Relaxed structures: AgRhF5

One point defect at a time was put into AgRhF5: F vacancy (site 3 of 3); Rh vacancy. The perfect cell has 28 atoms. Its lattice was held, and the atoms relaxed.

AgRhF5 (C2/c), spin-polarized, relaxed in r2SCAN:
{"group": "C2/c", "cell": {"a": 7.659, "b": 7.726, "c": 7.384, "beta": 116.8}, "sites": [["Ag", "4a", 0, 0, 0], ["F", "4e", 0, 0.4063, 0.25], ["F", "8f", 0.0604, 0.2691, 0.9548], ["F", "8f", 0.2234, 0.0488, 0.3568], ["Rh", "4b", 0, 0.5, 0]]}

AgRhF5 (C2/c), spin-polarized, relaxed in PBEsol:
{"group": "C2/c", "cell": {"a": 7.642, "b": 7.737, "c": 7.356, "beta": 116.35}, "sites": [["Ag", "4a", 0, 0, 0], ["F", "4e", 0, 0.4076, 0.25], ["F", "8f", 0.0553, 0.2678, 0.9523], ["F", "8f", 0.223, 0.0442, 0.3589], ["Rh", "4b", 0, 0.5, 0]]}

A neutral F vacancy (site 3 of 3) in AgRhF5 (C2/c), 28-atom cell, spin-polarized, relaxed in r2SCAN:
27
Lattice="7.6588 0 -0.0715 -0.5624 -3.8629 -6.5856 -0.5624 3.8629 -6.5856" pbc="T T T"
F 4.4 -0.365 -12.244
F 1.925 0.804 -11.519
F -0.531 -0.349 -10.78
Rh 1.139 0.007 -9.873
Ag 4.939 -0.041 -9.937
F 4.298 -2.104 -9.624
F 0.609 1.799 -9.445
F 2.818 0.326 -8.934
F 0.345 -0.806 -8.239
F 6.7 1.602 -7.388
F 4.073 -1.966 -6.815
Rh 6.99 -0.195 -6.716
Ag -0.479 3.639 -6.69
Rh 3.344 -3.753 -6.588
Ag 3.234 0.085 -6.533
F 2.613 2.22 -6.385
F 7.12 -2.018 -6.086
F 0.938 0.182 -5.702
F 5.931 0.506 -5.185
F 3.711 -0.473 -4.154
F 2.291 2.097 -3.677
F 6.053 -1.833 -3.613
Rh 5.421 -0.048 -3.355
Ag 1.606 0.045 -3.322
F 7.128 0.414 -2.557
F 4.801 -0.66 -1.589
F 2.284 0.54 -0.949

A neutral F vacancy (site 3 of 3) in AgRhF5 (C2/c), 28-atom cell, spin-polarized, relaxed in PBEsol:
27
Lattice="7.6422 0 -0.0383 -0.5897 -3.8685 -6.589 -0.5897 3.8685 -6.589" pbc="T T T"
F 4.344 -0.375 -12.285
F 1.878 0.724 -11.529
F -0.591 -0.331 -10.795
Ag 4.849 -0.02 -9.968
Rh 1.079 -0.001 -9.876
F 4.283 -2.076 -9.583
F 0.538 1.808 -9.541
F 2.752 0.316 -8.936
F 0.257 -0.733 -8.232
F 6.996 1.773 -7.247
F 3.901 -2.033 -6.863
Rh 3.276 -3.848 -6.598
Ag 3.222 0 -6.567
Rh 7.002 -0.049 -6.645
Ag -0.508 3.822 -6.602
F 2.638 2.086 -6.354
F 6.66 -1.882 -6.191
F 0.974 -0.115 -5.595
F 6.059 0.663 -5.063
F 3.762 -0.401 -4.21
F 6.033 -1.824 -3.577
F 2.232 2.07 -3.637
Ag 1.64 0.016 -3.292
Rh 5.434 -0.016 -3.323
F 7.112 0.387 -2.454
F 4.707 -0.706 -1.632
F 2.203 0.401 -0.926

A neutral Rh vacancy in AgRhF5 (C2/c), 28-atom cell, spin-polarized, relaxed in r2SCAN:
27
Lattice="7.6588 0 -0.0715 -0.5624 -3.8629 -6.5856 -0.5624 3.8629 -6.5856" pbc="T T T"
F 4.041 -0.069 -12.228
F 1.452 0.659 -11.909
F 6.404 -0.44 -11.138
Ag 4.901 0 -9.932
F 0.783 2.039 -9.543
F 3.397 0.44 -8.726
F 0.691 -0.659 -7.884
F 5.76 0.069 -7.636
F 3.576 -2.022 -7.2
F 0.077 1.733 -6.807
Rh 3.035 -3.777 -6.731
Ag 6.915 3.759 -6.658
Ag 3.448 0.104 -6.62
Rh -0.33 -0.086 -6.476
F 2.627 2.13 -6.4
F 6.787 -1.84 -6.079
F 1.303 -0.28 -5.34
F 6.247 0.639 -5.031
F 3.91 -0.444 -4.416
F 1.921 1.824 -3.664
F 6.14 -1.786 -3.494
Ag 1.634 0 -3.311
Rh 5.463 0 -3.346
F 4.786 1.786 -3.199
F 7.016 0.444 -2.277
F 4.679 -0.639 -1.662
F 1.964 0.28 -1.282

A neutral Rh vacancy in AgRhF5 (C2/c), 28-atom cell, spin-polarized, relaxed in PBEsol:
27
Lattice="7.6422 0 -0.0383 -0.5897 -3.8685 -6.589 -0.5897 3.8685 -6.589" pbc="T T T"
F 4.036 -0.126 -12.331
F 1.539 0.665 -11.836
F 6.361 -0.388 -11.101
Ag 4.847 0 -9.912
F 0.76 2.036 -9.54
F 3.333 0.388 -8.723
F 0.513 -0.665 -7.95
F 5.658 0.126 -7.494
F 3.555 -2.037 -7.213
F 0.055 1.729 -6.826
Ag 3.347 0.08 -6.62
Ag 6.937 3.789 -6.615
Rh -0.38 -0.076 -6.458
F 2.587 2.14 -6.372
F 6.729 -1.832 -6.022
F 1.269 -0.297 -5.411
F 6.427 0.668 -4.857
F 3.898 -0.379 -4.445
F 1.881 1.833 -3.657
F 6.092 -1.801 -3.462
Ag 1.616 0 -3.304
Rh 5.437 0 -3.323
F 4.782 1.801 -3.185
F 6.975 0.379 -2.202
F 4.446 -0.668 -1.789
F 1.963 0.297 -1.197
Rh 3.612 0.076 -0.15
